Relaxed surfaces of Sc3RhO6 (R-3)

Miller indices refer to the conventional cell with roughly a = 8.9 Å, c = 10.4 Å. A slab's termination, or an adsorbate's site, needn't be the most stable one. Unless it was free, the lattice is the bulk crystal's, which may come from another functional.

A (0001) slab (72 O, 12 Rh and 36 Sc atoms), relaxed in r2SCAN+rVV10:
120
Lattice="8.8094 0 0 0 15.2583 0 0 0 25.188" pbc="T T F"
Rh 8.8 0.021 7.342
O 1.784 4.867 8.243
O 3.661 14.389 8.21
O 7.716 3.63 8.265
O 8.129 6.71 8.329
O 3.351 11.304 8.252
O 6.167 12.518 8.272
O 7.26 0.198 8.499
O 0.938 1.251 8.539
O 0.585 13.829 8.508
O 5.069 6.088 8.7
O 2.734 7.827 8.719
O 5.403 8.97 8.68
Sc 5.107 0.356 8.874
Sc 2.144 3.055 8.906
Sc 1.561 11.873 8.896
Sc 5.905 4.318 8.984
Sc 0.757 7.961 9.04
Sc 6.514 10.585 8.969
Rh 0.006 5.057 9.235
Rh 4.394 12.743 9.214
Sc 3.156 5.999 9.412
Sc 6.463 7.373 9.404
Sc 3.611 9.526 9.401
O 3.409 1.344 9.523
Sc 7.961 2.049 9.503
O 5.897 2.22 9.518
O 3.858 3.926 9.538
O 7.848 9.039 9.535
O 1.506 9.971 9.539
O 8.308 11.656 9.522
Sc 7.451 13.507 9.495
Sc 2.157 14.962 9.502
O 0.704 3.355 10.247
O 2.564 12.977 10.227
O 5.509 14.223 10.226
O 7.081 5.23 10.313
O 1.053 6.434 10.318
O 5.111 11.154 10.29
Rh 4.397 2.51 10.843
Rh 0.006 10.209 10.832
O 8.021 1.59 11.548
O 3.4 6.17 11.537
O 6.175 7.47 11.531
O 3.664 9.241 11.526
O 7.8 13.796 11.54
O 1.763 15.137 11.536
O 2.87 2.757 12.147
O 5.368 3.743 12.135
O 0.573 8.723 12.097
O 7.266 10.419 12.144
O 4.973 1.096 12.192
O 0.971 11.405 12.162
Sc 0.777 3.042 12.265
Sc 6.65 5.469 12.271
Sc 1.4 6.764 12.276
Sc 5.159 10.655 12.259
Sc 2.244 13.056 12.254
Sc 5.797 14.414 12.255
Rh 0 0 12.594
Rh 4.405 7.629 12.594
Sc 3.013 0.844 12.933
Sc 6.565 2.202 12.934
Sc 3.65 4.603 12.929
Sc 7.41 8.495 12.912
Sc 2.16 9.79 12.917
Sc 8.033 12.216 12.923
O 7.838 3.853 13.026
O 1.543 4.84 13.044
O 5.94 12.501 13.041
O 3.836 14.162 12.996
O 8.237 6.536 13.091
O 3.442 11.516 13.053
O 1.009 1.462 13.648
O 0.788 13.669 13.64
O 7.046 0.122 13.652
O 5.145 6.017 13.662
O 2.634 7.788 13.657
O 5.409 9.088 13.651
Rh 4.412 12.749 14.345
Rh 8.804 5.049 14.356
O 3.698 4.104 14.898
O 7.757 8.824 14.87
O 1.729 10.029 14.875
O 8.105 11.903 14.941
O 3.3 1.035 14.962
O 6.246 2.281 14.961
O 7.303 5.287 15.649
Sc 6.653 0.297 15.686
Sc 1.358 1.752 15.694
O 0.502 3.602 15.666
O 0.962 6.22 15.653
O 4.951 11.333 15.65
O 2.913 13.039 15.67
Sc 0.849 13.209 15.685
O 5.401 13.915 15.665
Sc 5.198 5.732 15.787
Sc 2.347 7.885 15.784
Sc 5.653 9.26 15.776
Rh 4.415 2.515 15.974
Rh 8.803 10.202 15.953
Sc 8.052 7.298 16.148
Sc 2.295 4.674 16.219
Sc 2.904 10.941 16.204
Sc 7.249 3.386 16.292
Sc 6.665 12.203 16.282
Sc 3.703 14.902 16.314
O 3.407 6.288 16.508
O 6.075 7.431 16.469
O 3.74 9.17 16.488
O 7.871 14.007 16.649
O 8.225 1.429 16.68
O 1.55 15.06 16.689
O 2.642 2.74 16.916
O 5.459 3.955 16.936
O 0.681 8.549 16.86
O 7.026 10.392 16.945
O 1.094 11.628 16.923
O 5.148 0.869 16.978
Rh 0.009 15.237 17.846

A (21-34) slab (72 O, 12 Rh and 36 Sc atoms), relaxed in r2SCAN+rVV10:
120
Lattice="6.1342 0 0 0.3827 19.5751 0 0 0 25.5225" pbc="T T F"
O 4.171 15.499 7.483
O 5.593 17.771 7.634
O 1.046 5.269 7.755
Sc 4.42 8.67 7.795
O 5.931 10.131 7.778
O 2.512 8.091 7.944
O 5.812 2.051 7.955
O 2.651 12.287 8.026
Rh 6.065 15.899 8.006
Sc 3.625 17.511 8.021
O 3.694 19.54 7.997
O 3.233 4.024 8.087
Rh 2.877 6.002 8.065
O 4.795 6.823 8.174
Sc 0.723 11.862 8.221
Sc 2.695 14.395 8.25
Sc 5.378 0.152 8.358
Sc 1.23 3.323 8.36
O 0.575 13.93 8.391
O 1.88 16.331 8.473
Sc 4.32 2.906 9.292
Sc 6.234 6.103 9.337
O 3.942 9.654 9.508
O 6.035 4.062 9.75
O 5.422 12.01 9.698
O 1.141 19.105 9.66
O 2.262 2.178 9.777
Sc 3.411 11.697 9.813
Rh 2.684 0.201 9.919
O 2.193 6.326 9.879
Sc 2.267 8.48 9.927
Rh 5.85 10.064 9.866
O 5.899 15.974 9.949
O 3.559 13.9 9.97
O 3.532 17.75 10.048
O 4.6 0.9 10.152
O 0.258 8.151 10.181
O 1.615 10.675 10.173
Sc 5.675 13.964 10.298
Sc 1.478 17.165 10.359
O 3.842 3.783 11.191
O 5.191 6.084 11.282
Sc 6.064 0.357 11.497
Sc 4.505 16.727 11.507
Sc 3.175 5.73 11.59
O 1.014 13.378 11.609
Rh 5.743 4.188 11.733
O 3.274 7.961 11.689
O 2.449 16.023 11.83
O 6.241 17.853 11.779
O 2.019 0.433 11.883
Sc 2.235 2.593 11.852
O 5.719 10.089 11.892
O 3.307 11.98 11.923
Rh 2.924 14.039 11.904
Sc 5.375 7.997 12.024
O 4.864 14.746 12.141
O 0.18 2.308 12.199
O 1.541 4.58 12.232
Sc 1.244 11.35 12.216
O 4.997 0.293 13.323
Sc 4.316 10.826 13.306
O 4.019 17.595 13.291
O 0.696 7.429 13.381
Sc 6.319 14.179 13.499
O 3.158 2.168 13.639
Rh 2.636 8.137 13.618
O 2.253 10.195 13.599
O 5.975 12.087 13.631
Sc 2.943 0.008 13.671
O 5.454 4.323 13.743
O 3.111 6.153 13.693
O 2.286 14.215 13.833
Rh 5.951 17.988 13.789
O 4.546 8.798 13.914
Sc 2.385 16.446 13.933
Sc 5.248 2.244 14.025
Sc 1.056 5.449 14.015
O 0.369 16.092 14.241
O 1.718 18.393 14.332
Sc 4.082 5.011 15.163
Sc 6.02 8.212 15.225
O 3.946 11.501 15.349
O 5.303 14.025 15.341
O 0.577 1.701 15.37
O 2.028 4.426 15.475
Rh 2.494 2.4 15.603
O 5.795 6.202 15.573
O 2.001 8.276 15.553
Sc 3.293 13.696 15.596
O 3.367 15.85 15.643
O 2.915 0.422 15.746
Sc 2.149 10.479 15.71
Rh 5.845 12.111 15.656
O 6.272 10.165 15.824
O 5.659 18.114 15.773
O 4.419 3.071 15.863
O 1.618 12.522 16.014
Sc 5.461 16.072 16.185
Sc 1.24 19.269 16.23
O 3.68 5.844 17.05
O 4.985 8.246 17.132
Sc 5.933 2.448 17.165
Sc 4.33 18.852 17.162
Sc 2.865 7.781 17.273
Sc 4.837 10.314 17.301
O 0.765 15.353 17.348
O 2.327 18.152 17.435
O 1.866 2.636 17.526
Sc 1.935 4.665 17.501
Rh 5.629 6.277 17.517
O 2.909 9.888 17.497
Rh 2.683 16.174 17.457
O 5.5 0.55 17.567
O 3.048 14.085 17.578
O 5.764 12.045 17.744
Sc 1.141 13.505 17.727
O 4.515 16.907 17.768
O 6.101 4.404 17.889
O 1.389 6.677 18.039

A (10-11) slab (48 O, 8 Rh and 24 Sc atoms), relaxed in r2SCAN+rVV10:
80
Lattice="8.5387 0 0 0 8.8094 0 0 0 27.1561" pbc="T T F"
O 5.693 2.108 7.599
O 1.065 6.614 7.78
Sc 7.764 7.076 8.012
O 3.261 1.139 8.096
Rh 5.106 0.377 8.168
O 6.674 5.52 8.165
Sc 4.03 3.026 8.298
O 7.517 0.286 8.454
O 3.691 4.957 8.568
Sc 2.524 6.56 8.963
Sc 7.04 2.119 9.155
O 4.161 7.946 9.348
O 8.235 3.605 9.531
O 2.815 2.881 9.983
Sc 6.834 5.089 10.036
Sc 2.678 0.803 10.091
O 5.563 3.3 10.135
O 7.237 7.146 10.083
O 1.549 7.893 10.305
Rh 3.923 4.436 10.52
Rh 8.268 8.768 10.477
O 2.197 5.394 10.73
O 6.585 0.937 10.875
Sc 1.068 3.627 10.918
Sc 5.47 7.947 10.919
O 0.891 1.53 11.077
O 5.141 5.905 11.145
O 4.033 0.702 11.614
O 8.274 5.143 11.735
Sc 5.458 2.219 12.041
Sc 1.211 6.653 12.019
O 4.183 3.817 12.45
O 8.509 8.273 12.408
O 5.545 7.753 13.031
Sc 0.405 1.386 13.107
O 7.188 2.667 13.121
O 1.265 3.367 13.066
Sc 4.657 5.762 13.149
O 2.936 7.005 13.109
Rh 3.854 8.788 13.549
Rh 8.129 4.426 13.607
O 4.795 1.738 14.035
Sc 3.039 3.018 14.049
O 0.509 6.209 14.047
Sc 7.326 7.452 14.007
O 2.18 1.037 14.09
O 6.438 5.461 14.125
O 7.8 0.587 14.706
O 3.474 4.941 14.748
Sc 6.525 2.186 15.115
Sc 2.233 6.561 15.137
O 3.709 8.071 15.421
O 7.951 3.703 15.542
O 6.842 7.309 16.011
O 2.554 2.875 16.079
Sc 2.377 0.778 16.238
Sc 6.514 5.268 16.237
O 5.398 3.467 16.282
O 1.247 7.82 16.426
Rh 8.06 8.778 16.636
Rh 3.715 4.446 16.679
O 1.895 5.321 16.852
O 6.42 1.105 17.021
Sc 0.766 3.601 17.065
O 4.746 6.068 17.073
Sc 5.149 8.125 17.12
O 0.63 1.524 17.173
O 3.748 0.8 17.625
O 7.823 5.268 17.808
Sc 4.944 2.286 18.001
Sc 0.92 6.654 18.193
O 8.292 8.257 18.588
O 4.466 4.118 18.702
Sc 7.953 1.378 18.858
Rh 6.877 4.027 18.988
O 5.31 7.694 18.991
O 0.184 3.266 19.06
Sc 4.219 6.138 19.144
O 2.38 6.6 19.377
O 6.29 2.297 19.557

A (0001) slab (120 O, 20 Rh and 60 Sc atoms), relaxed in r2SCAN+rVV10 with the first 78 atoms held:
200
Lattice="8.8094 0 0 0 15.2583 0 0 0 32.0467" pbc="T T F"
Sc 3.04 0.837 12.987
Sc 6.564 2.215 12.987
O 7.862 3.87 12.997
Sc 3.61 4.577 12.987
O 1.527 4.874 12.997
O 8.23 6.515 12.997
Sc 7.445 8.466 12.987
Sc 2.159 9.844 12.987
O 3.457 11.499 12.997
Sc 8.014 12.207 12.987
O 5.932 12.503 12.997
O 3.825 14.144 12.997
O 7.028 0.168 13.616
O 1.037 1.459 13.616
O 5.15 6.002 13.616
O 2.623 7.797 13.616
O 5.441 9.088 13.616
O 0.745 13.631 13.616
Rh 0 5.086 14.309
Rh 4.405 12.715 14.309
O 3.368 1.084 15.001
O 6.187 2.375 15.001
O 3.659 4.17 15.001
O 7.773 8.713 15.001
O 1.782 10.004 15.001
O 8.064 11.799 15.001
Sc 6.65 0.329 15.631
Sc 1.364 1.706 15.631
O 0.58 3.657 15.621
O 7.282 5.299 15.621
Sc 5.2 5.595 15.631
O 0.948 6.303 15.621
Sc 2.245 7.958 15.631
Sc 5.769 9.335 15.631
O 4.984 11.286 15.621
O 2.877 12.928 15.621
Sc 0.795 13.224 15.631
O 5.353 13.932 15.621
Rh 4.405 2.543 16.023
Rh 0 10.172 16.023
O 8.23 1.429 16.426
Sc 7.445 3.38 16.416
Sc 2.159 4.758 16.416
O 3.457 6.413 16.426
Sc 8.014 7.12 16.416
O 5.932 7.417 16.426
O 3.825 9.058 16.426
Sc 3.04 11.009 16.416
Sc 6.564 12.387 16.416
O 7.862 14.042 16.426
Sc 3.61 14.75 16.416
O 1.527 15.046 16.426
O 5.15 0.916 17.046
O 2.623 2.711 17.046
O 5.441 4.002 17.046
O 0.745 8.545 17.046
O 7.028 10.34 17.046
O 1.037 11.631 17.046
Rh 0 0 17.738
Rh 4.405 7.629 17.738
O 7.773 3.627 18.43
O 1.782 4.918 18.43
O 8.064 6.713 18.43
O 3.368 11.256 18.43
O 6.187 12.547 18.43
O 3.659 14.343 18.43
O 7.282 0.213 19.05
Sc 5.2 0.509 19.06
O 0.948 1.216 19.05
Sc 2.245 2.872 19.06
Sc 5.769 4.249 19.06
O 4.984 6.2 19.05
O 2.877 7.842 19.05
Sc 0.795 8.138 19.06
O 5.353 8.846 19.05
Sc 6.65 10.501 19.06
Sc 1.364 11.878 19.06
O 0.58 13.829 19.05
Rh 8.796 0.016 7.353
O 7.716 3.625 8.25
O 1.791 4.866 8.223
O 3.347 11.299 8.246
O 3.659 14.389 8.217
O 8.126 6.713 8.296
O 6.172 12.516 8.269
O 7.259 0.199 8.512
O 0.936 1.245 8.542
O 0.582 13.826 8.518
O 5.068 6.091 8.684
O 2.743 7.833 8.694
O 5.41 8.965 8.673
Sc 5.104 0.36 8.88
Sc 2.151 3.055 8.893
Sc 5.897 4.314 8.949
Sc 6.528 10.577 8.949
Sc 1.556 11.864 8.898
Sc 0.76 7.973 8.987
Rh 0.008 5.061 9.206
Rh 4.394 12.738 9.207
Sc 3.159 6.001 9.396
Sc 6.47 7.373 9.396
Sc 3.613 9.524 9.398
O 3.405 1.348 9.527
Sc 7.957 2.053 9.507
O 5.893 2.226 9.521
O 3.858 3.93 9.534
O 7.858 9.034 9.536
O 1.507 9.965 9.545
O 8.308 11.647 9.532
Sc 7.452 13.5 9.508
Sc 2.156 14.961 9.515
O 0.712 3.364 10.229
O 2.562 12.967 10.224
O 5.502 14.219 10.222
O 7.074 5.23 10.273
O 1.055 6.457 10.273
O 5.121 11.142 10.266
Rh 4.395 2.516 10.854
Rh 0.008 10.201 10.854
O 3.405 6.162 11.536
O 6.181 7.481 11.531
O 3.651 9.237 11.531
O 7.791 13.795 11.548
O 1.772 15.125 11.548
O 8.033 1.606 11.551
O 4.975 1.106 12.197
O 2.878 2.759 12.175
Sc 0.781 3.037 12.242
O 5.35 3.739 12.163
Sc 6.641 5.455 12.216
Sc 1.401 6.784 12.217
O 0.575 8.748 12.155
O 7.285 10.394 12.183
Sc 5.178 10.65 12.217
O 0.957 11.396 12.198
Sc 2.233 13.055 12.244
Sc 5.792 14.42 12.245
Rh 8.806 0.001 12.581
Rh 4.408 7.628 12.564
Rh 0.003 5.085 19.466
Rh 4.402 12.716 19.482
Sc 8.028 2.049 19.805
O 3.835 3.98 19.85
Sc 3.018 5.925 19.802
Sc 6.576 7.29 19.802
O 7.852 8.948 19.848
Sc 3.632 9.695 19.83
Sc 7.409 13.561 19.83
Sc 2.169 14.889 19.83
O 3.459 1.347 19.884
O 5.931 2.327 19.872
O 1.524 9.951 19.864
O 8.234 11.596 19.892
O 0.777 3.48 20.495
O 7.038 5.22 20.498
O 1.018 6.549 20.499
O 5.159 11.107 20.515
O 2.628 12.863 20.516
O 5.405 14.183 20.51
Rh 4.414 2.57 21.193
Rh 8.802 10.143 21.193
O 8.098 1.723 21.818
O 3.307 6.125 21.825
O 6.247 7.378 21.822
O 3.688 9.202 21.78
O 7.754 13.887 21.773
O 1.735 15.114 21.774
O 4.952 1.157 22.513
O 2.917 2.86 22.526
Sc 0.852 3.033 22.54
O 5.404 3.738 22.52
Sc 6.653 5.383 22.532
Sc 1.358 6.844 22.538
O 0.501 8.698 22.515
O 7.302 10.38 22.501
O 0.951 11.311 22.51
Sc 5.196 10.821 22.649
Sc 2.339 12.972 22.651
Sc 5.651 14.344 22.65
Rh 8.801 0.025 22.84
Rh 4.415 7.606 22.84
Sc 2.912 0.772 23.097
Sc 7.253 8.481 23.149
Sc 2.282 9.767 23.098
Sc 8.049 12.372 23.06
Sc 6.659 2.031 23.154
Sc 3.706 4.726 23.167
O 3.4 11.379 23.373
O 6.067 12.512 23.352
O 3.742 14.253 23.363
O 7.873 3.841 23.505
O 1.55 4.887 23.535
O 8.228 6.518 23.528
O 7.019 0.22 23.824
O 1.093 1.461 23.797
O 5.15 5.955 23.83
O 2.638 7.828 23.778
O 5.462 9.046 23.8
O 0.683 13.631 23.751
Rh 0.013 5.07 24.694

A (21-34) slab (108 O, 18 Rh and 54 Sc atoms), relaxed in r2SCAN+rVV10 with the first 60 atoms held:
180
Lattice="6.1342 0 0 0.3827 19.5751 0 0 0 31.2808" pbc="T T F"
O 4.024 17.568 13.208
O 5.003 0.289 13.3
Sc 4.301 10.879 13.292
Sc 6.26 14.114 13.391
O 0.764 7.479 13.452
O 2.252 10.19 13.65
O 6.027 12.058 13.636
Sc 3.35 19.538 13.601
O 3.131 2.145 13.692
Rh 2.684 8.176 13.721
Rh 5.943 17.964 13.721
O 5.476 4.294 13.806
O 3.116 6.162 13.792
O 2.238 14.208 13.75
Sc 2.401 16.39 13.841
O 4.605 8.874 13.99
Sc 5.243 2.239 14.051
Sc 1.068 5.474 14.15
O 0.366 16.063 14.142
O 1.727 18.36 14.234
O 3.833 11.745 15.128
Sc 4.11 5.056 15.211
O 5.194 14.041 15.22
Sc 6.069 8.291 15.31
O 0.572 1.655 15.372
Sc 3.159 13.715 15.52
Rh 2.493 2.353 15.64
O 2.061 4.367 15.569
O 5.835 6.235 15.555
Rh 5.752 12.141 15.64
O 3.323 15.897 15.611
O 2.925 0.339 15.712
O 2.046 8.385 15.67
O 5.668 18.047 15.725
Sc 2.21 10.567 15.76
O 4.414 3.051 15.909
Sc 5.434 15.991 15.971
O 6.309 10.24 16.061
Sc 1.259 19.226 16.069
O 1.536 12.537 16.153
O 3.642 5.922 17.047
O 5.003 8.218 17.139
Sc 4.301 18.808 17.131
Sc 5.877 2.467 17.229
O 0.764 15.408 17.291
Sc 2.968 7.892 17.44
O 5.644 0.412 17.475
O 3.131 10.074 17.53
O 2.252 18.119 17.489
O 1.855 2.562 17.589
Rh 5.56 6.318 17.56
O 5.476 12.223 17.645
O 3.116 14.091 17.631
Rh 2.684 16.105 17.56
Sc 2.018 4.744 17.68
O 4.605 16.803 17.829
Sc 5.243 10.168 17.89
O 6.117 4.417 17.98
Sc 1.068 13.403 17.989
O 1.344 6.713 18.073
O 4.154 15.5 7.432
O 5.581 17.78 7.607
O 1.04 5.285 7.816
Sc 4.406 8.64 7.816
O 5.923 10.089 7.76
Rh 6.05 15.897 7.948
O 5.806 2.077 7.98
O 2.499 8.072 7.998
O 2.626 12.265 7.981
Sc 3.612 17.525 7.962
O 3.683 19.556 7.967
O 3.229 4.022 8.12
Rh 2.875 5.999 8.129
Sc 0.699 11.828 8.166
Sc 2.674 14.384 8.187
Sc 5.361 0.177 8.341
O 4.794 6.812 8.252
O 0.556 13.917 8.32
Sc 1.226 3.341 8.402
O 1.866 16.329 8.411
Sc 4.32 2.931 9.341
Sc 6.241 6.114 9.417
O 3.944 9.641 9.521
O 5.406 11.989 9.634
O 1.138 19.124 9.627
O 2.261 2.195 9.82
O 6.038 4.073 9.807
Sc 3.392 11.673 9.768
Rh 2.68 0.215 9.898
Rh 5.854 10.047 9.86
O 3.542 13.886 9.905
O 5.89 15.962 9.891
O 2.211 6.32 9.953
Sc 2.288 8.465 9.991
O 3.515 17.756 9.986
O 4.596 0.904 10.146
O 0.276 8.15 10.246
O 1.617 10.648 10.168
Sc 5.659 13.941 10.213
Sc 1.463 17.171 10.29
O 3.845 3.797 11.249
O 5.202 6.098 11.375
Sc 4.498 16.713 11.411
Sc 6.075 0.374 11.474
O 0.979 13.341 11.541
Sc 3.18 5.751 11.687
O 2.441 16.012 11.737
O 6.222 17.858 11.715
Rh 5.754 4.196 11.797
O 3.293 7.976 11.775
Rh 2.891 14.021 11.826
O 2.032 0.44 11.861
Sc 2.227 2.627 11.896
O 5.719 10.101 11.877
O 3.293 11.978 11.875
Sc 5.414 8.014 12.116
O 4.827 14.724 12.059
O 0.178 2.303 12.224
Sc 1.254 11.311 12.218
O 1.545 4.594 12.32
O 3.441 0.112 18.961
O 4.808 2.404 19.057
Sc 4.114 12.97 19.063
O 0.542 9.557 19.222
Sc 6.089 16.268 19.165
Sc 2.759 2.08 19.385
O 2.954 4.267 19.42
O 2.076 12.303 19.406
O 5.784 14.181 19.404
Rh 5.367 0.511 19.483
O 2.928 8.269 19.544
Rh 2.478 10.26 19.455
O 2.076 16.306 19.506
O 5.281 6.424 19.565
Sc 2.189 18.531 19.594
O 4.39 10.94 19.739
Sc 5.046 4.333 19.807
Sc 0.871 7.568 19.87
O 6.301 18.183 19.906
O 1.141 0.909 20.031
Sc 3.906 7.11 20.991
O 5.093 16.131 21.035
O 0.39 3.802 21.134
Sc 5.844 10.341 21.068
O 3.751 13.634 21.113
O 1.854 6.525 21.295
Sc 3.081 15.817 21.29
O 3.157 17.961 21.327
Rh 2.306 4.492 21.383
O 5.613 8.319 21.39
O 1.827 10.396 21.376
Rh 5.649 14.234 21.421
O 5.082 0.634 21.474
O 2.725 2.511 21.461
Sc 1.977 12.608 21.513
O 6.097 12.292 21.646
O 4.231 5.158 21.653
O 1.425 14.641 21.76
Sc 0.666 1.775 21.94
Sc 5.262 18.168 21.863
Sc 3.76 1.365 22.879
Sc 5.759 4.529 22.94
O 3.503 7.953 22.87
O 4.813 10.364 22.961
O 0.575 17.47 23.029
Sc 2.695 9.898 23.094
Sc 4.669 12.454 23.115
O 1.757 0.685 23.161
Rh 2.494 18.283 23.152
O 5.314 2.63 23.301
O 1.685 4.726 23.314
Sc 1.757 6.757 23.319
Rh 5.453 8.384 23.333
O 2.742 12.017 23.299
O 2.87 16.21 23.283
O 5.58 14.193 23.521
Sc 0.963 15.641 23.465
O 4.329 18.997 23.464
O 5.922 6.501 23.674
O 1.215 8.782 23.849
